Relaxed structures from a DFT study of these cases:
- a 2-atom Cu cluster on α-cristobalite SiO2(101) with 4.9 Si-CH3 per nm²
- a single Cu adatom on α-cristobalite SiO2(101) with 4.9 Si-CH3 per nm²
- a 3-atom Cu cluster on α-cristobalite SiO2(101) with 4.9 Si-CH3 per nm²
- a 4-atom Cu cluster on α-cristobalite SiO2(101) with 4.9 Si-CH3 per nm²
- a 5-atom Cu cluster on α-cristobalite SiO2(101) with 4.9 Si-CH3 per nm²
- a 6-atom Cu cluster on α-cristobalite SiO2(101) with 4.9 Si-CH3 per nm²

They can include metastable forms and reference structures, such as a clean host or a free molecule. Learned potentials proposed many of the starting structures, and made any amorphous part.

A slab (C8Cu6H32O56Si32), relaxed in PBEsol with the first 40 atoms held:
134
Lattice="12.8567 0 0 -2.0524 12.6918 0 0 0 27.8" pbc="T T F"
H 7.08 2.814 2
H 3.353 5.987 2
H -0.375 9.16 2
H 8.755 12.333 2
H 1.73 0.184 2.474
H 10.859 3.357 2.474
H 7.132 6.53 2.474
H 3.405 9.703 2.474
O 5.86 1.102 3.332
O 2.133 4.275 3.332
O 11.262 7.448 3.332
O 7.535 10.621 3.332
Si 6.589 2.542 3.355
Si 2.862 5.715 3.355
Si -0.866 8.888 3.355
Si 8.264 12.061 3.355
Si 2.254 0.294 3.843
O 9.266 0.518 3.774
Si 11.383 3.467 3.843
O 5.539 3.691 3.774
Si 7.656 6.64 3.843
O 1.812 6.864 3.774
Si 3.929 9.813 3.843
O 10.942 10.037 3.774
O 0 2.816 3.898
O 9.129 5.989 3.898
O 5.402 9.162 3.898
O 1.675 12.335 3.898
Si 5.232 0.017 4.345
O 2.383 1.84 4.29
Si 1.505 3.19 4.345
O 11.512 5.013 4.29
Si 10.634 6.363 4.345
O 7.785 8.186 4.29
Si 6.907 9.536 4.345
O 4.058 11.359 4.29
O 7.806 2.577 4.414
O 4.078 5.75 4.414
O 0.351 8.923 4.414
O 9.48 12.096 4.414
Si 9.106 1.718 4.856
O 10.415 2.672 4.883
Si 5.378 4.891 4.853
O 6.686 5.847 4.882
Si 1.652 8.066 4.856
O 2.961 9.022 4.881
Si 10.78 11.238 4.853
O -0.767 12.192 4.882
O 5.268 0.63 5.854
O 1.541 3.803 5.853
O 10.676 6.967 5.857
O 6.959 10.144 5.856
O 5.162 4.279 6.335
O 10.551 10.646 6.341
O 8.893 1.125 6.352
O 1.446 7.484 6.35
Si 4.746 0.347 7.361
O 0.289 2.078 7.387
Si 1.024 3.52 7.364
O 9.411 5.249 7.393
Si 10.161 6.683 7.369
O 5.693 8.423 7.388
Si 6.446 9.851 7.364
O 1.972 11.593 7.393
O 11.021 0.571 7.85
Si 9.56 1.266 7.825
O 3.702 1.494 7.819
O 7.293 3.725 7.835
Si 5.828 4.418 7.807
O -0.029 4.665 7.814
O 3.567 6.93 7.849
Si 2.098 7.615 7.831
O 9.114 7.842 7.807
O -0.169 10.089 7.805
Si -1.634 10.78 7.811
O 5.394 11.013 7.796
O 9.711 2.807 8.303
O 5.996 5.969 8.253
O 2.245 9.161 8.314
O -1.47 12.325 8.285
O 5.981 0.402 8.425
Si 12.509 0.971 8.397
O 2.247 3.57 8.434
Si 8.769 4.141 8.397
O 11.374 6.728 8.448
Si 5.061 7.3 8.385
Si 1.3 10.491 8.392
O 7.651 9.902 8.453
O 8.603 0.49 8.892
Si 3.552 2.71 8.902
O 4.869 3.666 8.874
Si -0.168 5.87 8.91
O 1.141 6.835 8.872
Si 8.97 9.042 8.902
O 10.273 10.016 8.876
Si 5.238 12.233 8.854
C 12.418 1.556 10.145
C 8.665 4.719 10.147
C 5.008 7.841 10.147
C 1.134 11.109 10.123
H 11.646 2.337 10.23
H 7.87 5.476 10.239
H 0.278 11.8 10.181
H 4.237 8.624 10.278
H 4.063 10.895 10.414
H 0.513 1.983 10.496
H 9.606 5.17 10.496
H 5.97 8.239 10.503
H 2.024 11.648 10.483
C 3.373 2.12 10.641
C 8.809 8.438 10.638
C 4.958 11.562 10.577
C -0.318 5.284 10.65
H 12.143 0.726 10.814
H 2.567 1.383 10.756
H 8.415 3.879 10.813
H 11.651 4.663 10.835
H 4.715 7 10.801
H 8.023 7.679 10.753
H 0.946 10.269 10.823
H 0.574 4.696 10.916
H 5.841 10.985 10.902
H 4.311 1.649 10.971
H 9.763 7.99 10.959
H 3.169 2.97 11.313
H -0.345 6.152 11.334
H 8.586 9.275 11.319
H 4.736 12.383 11.279
Cu 3.927 10.249 12.111
Cu 3.653 8.124 13.023
Cu 1.869 9.606 12.995
Cu -0.28 8.797 13.302
Cu 3.258 5.879 13.425
Cu 1.464 7.309 13.355

A slab (C8Cu6H32O56Si32), relaxed in rev-vdW-DF2 with the first 40 atoms held:
134
Lattice="12.8567 0 0 -2.0524 12.6918 0 0 0 27.8" pbc="T T F"
H 7.08 2.814 2
H 3.353 5.987 2
H -0.375 9.16 2
H 8.755 12.333 2
H 1.73 0.184 2.474
H 10.859 3.357 2.474
H 7.132 6.53 2.474
H 3.405 9.703 2.474
O 5.86 1.102 3.332
O 2.133 4.275 3.332
O 11.262 7.448 3.332
O 7.535 10.621 3.332
Si 6.589 2.542 3.355
Si 2.862 5.715 3.355
Si -0.866 8.888 3.355
Si 8.264 12.061 3.355
Si 2.254 0.294 3.843
O 9.266 0.518 3.774
Si 11.383 3.467 3.843
O 5.539 3.691 3.774
Si 7.656 6.64 3.843
O 1.812 6.864 3.774
Si 3.929 9.813 3.843
O 10.942 10.037 3.774
O 0 2.816 3.898
O 9.129 5.989 3.898
O 5.402 9.162 3.898
O 1.675 12.335 3.898
Si 5.232 0.017 4.345
O 2.383 1.84 4.29
Si 1.505 3.19 4.345
O 11.512 5.013 4.29
Si 10.634 6.363 4.345
O 7.785 8.186 4.29
Si 6.907 9.536 4.345
O 4.058 11.359 4.29
O 7.806 2.577 4.414
O 4.078 5.75 4.414
O 0.351 8.923 4.414
O 9.48 12.096 4.414
Si 9.104 1.716 4.86
O 10.416 2.673 4.893
Si 5.376 4.889 4.858
O 6.688 5.846 4.892
Si 1.649 8.062 4.862
O 2.962 9.02 4.891
Si 10.778 11.235 4.858
O -0.766 12.192 4.892
O 5.275 0.644 5.854
O 1.555 3.806 5.855
O 10.677 6.98 5.856
O 6.957 10.162 5.854
O 8.88 1.106 6.347
O 5.151 4.267 6.339
O 10.546 10.618 6.339
O 1.429 7.459 6.352
O 5.681 8.416 7.349
Si 4.733 0.347 7.356
O 0.265 2.09 7.39
Si 1.014 3.529 7.36
O 9.405 5.252 7.389
Si 10.146 6.697 7.365
Si 6.421 9.859 7.357
O 1.946 11.592 7.352
O 11.017 0.536 7.835
Si 9.556 1.243 7.818
O 3.678 1.494 7.814
O 7.293 3.702 7.824
Si 5.829 4.406 7.808
O -0.04 4.692 7.777
O 3.563 6.891 7.838
Si 2.098 7.595 7.829
O 9.087 7.851 7.799
O -0.169 10.05 7.816
Si -1.631 10.759 7.808
O 5.356 11.006 7.805
O 6.01 5.963 8.246
O -1.445 12.317 8.246
O 9.731 2.795 8.278
O 2.273 9.151 8.284
Si 12.508 0.948 8.379
Si 8.776 4.122 8.383
Si 5.062 7.293 8.36
Si 1.314 10.476 8.366
O 5.943 0.384 8.454
O 2.223 3.573 8.455
O 11.354 6.75 8.458
O 7.618 9.905 8.464
O 8.584 0.491 8.885
Si 3.539 2.709 8.904
O 4.864 3.664 8.882
Si -0.185 5.879 8.896
O 1.131 6.845 8.894
Si 8.947 9.051 8.903
O 10.256 10.027 8.884
Si 5.215 12.222 8.884
C 8.651 4.686 10.145
C 4.989 7.871 10.115
C 1.179 11.1 10.103
C 12.405 1.484 10.151
H 7.836 5.417 10.242
H 4.183 8.613 10.228
H 0.356 11.827 10.168
H 11.599 2.221 10.274
H 0.481 1.936 10.515
H 9.574 5.155 10.51
H 5.927 8.326 10.46
H 2.095 11.591 10.46
C -0.36 5.213 10.612
C 8.803 8.43 10.642
C 5.039 11.606 10.635
C 3.375 2.116 10.651
H 11.665 4.504 10.712
H 4.199 10.883 10.697
H 12.172 0.615 10.786
H 2.581 1.37 10.781
H 8.418 3.829 10.796
H 4.748 7.023 10.779
H 8.017 7.674 10.765
H 0.949 10.264 10.788
H 0.569 4.697 10.9
H 9.761 7.979 10.944
H 5.967 11.102 10.946
H 4.324 1.665 10.98
H 3.16 2.971 11.313
H -0.517 6.039 11.327
H 8.593 9.264 11.329
H 4.847 12.451 11.314
Cu 3.775 10.11 12.63
Cu 1.157 7.041 13.127
Cu 3.416 7.851 13.108
Cu 1.611 9.397 13.145
Cu 2.958 5.563 13.153
Cu -0.582 8.589 13.167

A slab (C8Cu6H32O56Si32), relaxed in PBEsol with the first 40 atoms held:
134
Lattice="12.8567 0 0 -2.0524 12.6918 0 0 0 27.8" pbc="T T F"
H 7.08 2.814 2
H 3.353 5.987 2
H -0.375 9.16 2
H 8.755 12.333 2
H 1.73 0.184 2.474
H 10.859 3.357 2.474
H 7.132 6.53 2.474
H 3.405 9.703 2.474
O 5.86 1.102 3.332
O 2.133 4.275 3.332
O 11.262 7.448 3.332
O 7.535 10.621 3.332
Si 6.589 2.542 3.355
Si 2.862 5.715 3.355
Si -0.866 8.888 3.355
Si 8.264 12.061 3.355
Si 2.254 0.294 3.843
O 9.266 0.518 3.774
Si 11.383 3.467 3.843
O 5.539 3.691 3.774
Si 7.656 6.64 3.843
O 1.812 6.864 3.774
Si 3.929 9.813 3.843
O 10.942 10.037 3.774
O 0 2.816 3.898
O 9.129 5.989 3.898
O 5.402 9.162 3.898
O 1.675 12.335 3.898
Si 5.232 0.017 4.345
O 2.383 1.84 4.29
Si 1.505 3.19 4.345
O 11.512 5.013 4.29
Si 10.634 6.363 4.345
O 7.785 8.186 4.29
Si 6.907 9.536 4.345
O 4.058 11.359 4.29
O 7.806 2.577 4.414
O 4.078 5.75 4.414
O 0.351 8.923 4.414
O 9.48 12.096 4.414
Si 9.106 1.719 4.855
O 10.414 2.675 4.881
Si 5.379 4.892 4.851
O 6.687 5.848 4.882
Si 1.651 8.064 4.859
O 2.961 9.017 4.884
Si 10.781 11.239 4.854
O -0.768 12.195 4.881
O 6.957 10.163 5.848
O 5.262 0.631 5.853
O 1.563 3.79 5.853
O 10.663 6.976 5.851
O 8.891 1.133 6.347
O 5.153 4.3 6.34
O 10.572 10.639 6.341
O 1.451 7.479 6.367
O 5.647 8.459 7.333
Si 6.41 9.893 7.348
Si 4.732 0.378 7.366
O 0.236 2.151 7.446
Si 1.033 3.553 7.364
O 9.406 5.29 7.441
Si 10.137 6.728 7.362
O 1.906 11.648 7.399
O 0.02 4.772 7.723
Si 9.538 1.28 7.828
O 3.708 1.557 7.801
O 7.284 3.763 7.831
Si 5.819 4.45 7.81
Si 2.096 7.667 7.842
O 9.102 7.896 7.786
Si -1.646 10.811 7.823
O 5.365 11.048 7.787
O 11.004 0.591 7.861
O 3.548 6.957 7.936
O -0.187 10.106 7.887
O 5.99 6.011 8.24
O -1.469 12.369 8.245
O 9.703 2.831 8.289
O 2.242 9.211 8.293
O 5.95 0.41 8.442
Si 12.486 0.991 8.417
Si 8.757 4.157 8.416
O 11.374 6.804 8.418
Si 5.073 7.347 8.365
Si 1.292 10.545 8.429
O 2.237 3.61 8.45
O 7.599 9.907 8.456
O 8.57 0.523 8.88
Si 3.552 2.747 8.911
O 4.859 3.722 8.885
Si -0.212 5.896 8.867
O 1.111 6.907 8.935
Si 8.94 9.082 8.898
O 10.22 10.086 8.879
Si 5.21 12.242 8.895
C 5.135 7.976 10.11
C 12.402 1.49 10.191
C 8.624 4.699 10.176
H 4.246 8.667 10.22
C 1.229 11.119 10.176
H 11.59 2.216 10.342
H 7.802 5.424 10.277
H 6.046 8.551 10.33
H 0.375 11.8 10.317
H 0.481 1.945 10.548
H 11.568 4.458 10.532
C -0.455 5.179 10.545
H 2.144 11.655 10.47
C 3.377 2.156 10.645
H 9.542 5.175 10.552
C 8.798 8.45 10.624
C 5.041 11.628 10.625
H 8.038 7.664 10.736
H 12.188 0.608 10.816
H 2.551 1.442 10.776
H 8.392 3.838 10.821
H 5.111 7.062 10.78
H 4.206 10.925 10.772
H 0.454 4.65 10.877
Cu 1.628 7.24 10.906
H 9.767 8.029 10.936
H 1.116 10.259 10.861
H 5.97 11.12 10.931
H 4.307 1.663 10.968
H 3.208 3.019 11.313
H -0.676 5.956 11.297
H 8.555 9.269 11.319
H 4.89 12.477 11.31
Cu 3.818 7.846 11.817
Cu 2.76 5.816 12.505
Cu 1.921 8.008 13.069
Cu 3.726 9.331 13.688
Cu 4.041 7.015 14.03

A slab (C8Cu6H32O56Si32), relaxed in rev-vdW-DF2 with the first 40 atoms held:
134
Lattice="12.8567 0 0 -2.0524 12.6918 0 0 0 27.8" pbc="T T F"
H 7.08 2.814 2
H 3.353 5.987 2
H -0.375 9.16 2
H 8.755 12.333 2
H 1.73 0.184 2.474
H 10.859 3.357 2.474
H 7.132 6.53 2.474
H 3.405 9.703 2.474
O 5.86 1.102 3.332
O 2.133 4.275 3.332
O 11.262 7.448 3.332
O 7.535 10.621 3.332
Si 6.589 2.542 3.355
Si 2.862 5.715 3.355
Si -0.866 8.888 3.355
Si 8.264 12.061 3.355
Si 2.254 0.294 3.843
O 9.266 0.518 3.774
Si 11.383 3.467 3.843
O 5.539 3.691 3.774
Si 7.656 6.64 3.843
O 1.812 6.864 3.774
Si 3.929 9.813 3.843
O 10.942 10.037 3.774
O 0 2.816 3.898
O 9.129 5.989 3.898
O 5.402 9.162 3.898
O 1.675 12.335 3.898
Si 5.232 0.017 4.345
O 2.383 1.84 4.29
Si 1.505 3.19 4.345
O 11.512 5.013 4.29
Si 10.634 6.363 4.345
O 7.785 8.186 4.29
Si 6.907 9.536 4.345
O 4.058 11.359 4.29
O 7.806 2.577 4.414
O 4.078 5.75 4.414
O 0.351 8.923 4.414
O 9.48 12.096 4.414
Si 9.104 1.716 4.861
O 10.416 2.674 4.891
Si 5.376 4.889 4.857
O 6.688 5.846 4.892
Si 1.649 8.061 4.866
O 2.962 9.016 4.893
Si 10.779 11.235 4.859
O -0.767 12.193 4.891
O 6.961 10.18 5.845
O 5.264 0.644 5.852
O 1.572 3.799 5.853
O 10.664 6.988 5.85
O 8.878 1.114 6.348
O 5.139 4.28 6.34
O 10.558 10.615 6.34
O 1.443 7.464 6.372
O 5.643 8.457 7.304
Si 6.4 9.9 7.342
Si 4.724 0.384 7.364
O 0.235 2.147 7.434
Si 1.025 3.56 7.36
O 9.4 5.286 7.429
Si 10.125 6.734 7.359
O 1.913 11.64 7.39
O -0.002 4.776 7.705
O 11.011 0.56 7.838
Si 9.545 1.26 7.824
O 3.685 1.558 7.796
O 7.286 3.73 7.811
Si 5.822 4.43 7.805
Si 2.098 7.643 7.848
O 9.078 7.898 7.78
Si -1.64 10.788 7.816
O 5.342 11.048 7.783
O 3.553 6.929 7.931
O -0.181 10.073 7.866
O 6.012 6 8.216
O -1.446 12.354 8.217
O 9.722 2.818 8.271
Si 5.085 7.334 8.341
O 2.259 9.193 8.296
O 5.941 0.425 8.447
Si 12.495 0.97 8.397
Si 8.76 4.138 8.399
O 11.358 6.814 8.427
Si 1.298 10.526 8.415
O 2.22 3.619 8.464
O 7.583 9.915 8.464
O 8.574 0.512 8.887
Si 3.538 2.748 8.916
O 4.855 3.719 8.892
Si -0.228 5.893 8.866
O 1.108 6.891 8.946
Si 8.927 9.084 8.902
O 10.221 10.081 8.884
Si 5.198 12.244 8.899
C 5.158 7.978 10.086
C 12.394 1.443 10.185
C 8.6 4.669 10.168
H 4.27 8.652 10.213
C 1.198 11.111 10.165
H 11.56 2.139 10.35
H 7.755 5.365 10.273
H 6.06 8.562 10.298
H 0.347 11.799 10.276
H 11.547 4.393 10.463
C -0.493 5.128 10.525
H 2.106 11.639 10.488
H 0.455 1.917 10.557
C 3.377 2.134 10.649
H 9.497 5.166 10.559
C 8.797 8.437 10.63
C 5.023 11.619 10.63
H 8.056 7.633 10.736
H 12.204 0.542 10.789
H 2.569 1.402 10.774
H 8.39 3.793 10.8
H 5.153 7.08 10.764
H 1.051 10.258 10.846
H 4.194 10.91 10.761
H 0.412 4.604 10.865
H 9.775 8.038 10.939
H 5.952 11.118 10.942
H 4.318 1.659 10.963
Cu 1.629 7.252 10.978
H 3.191 2.983 11.329
H -0.757 5.873 11.292
H 8.533 9.245 11.329
H 4.854 12.462 11.318
Cu 3.847 7.847 11.882
Cu 2.808 5.768 12.548
Cu 1.945 7.996 13.168
Cu 3.791 9.317 13.801
Cu 4.137 6.956 14.089
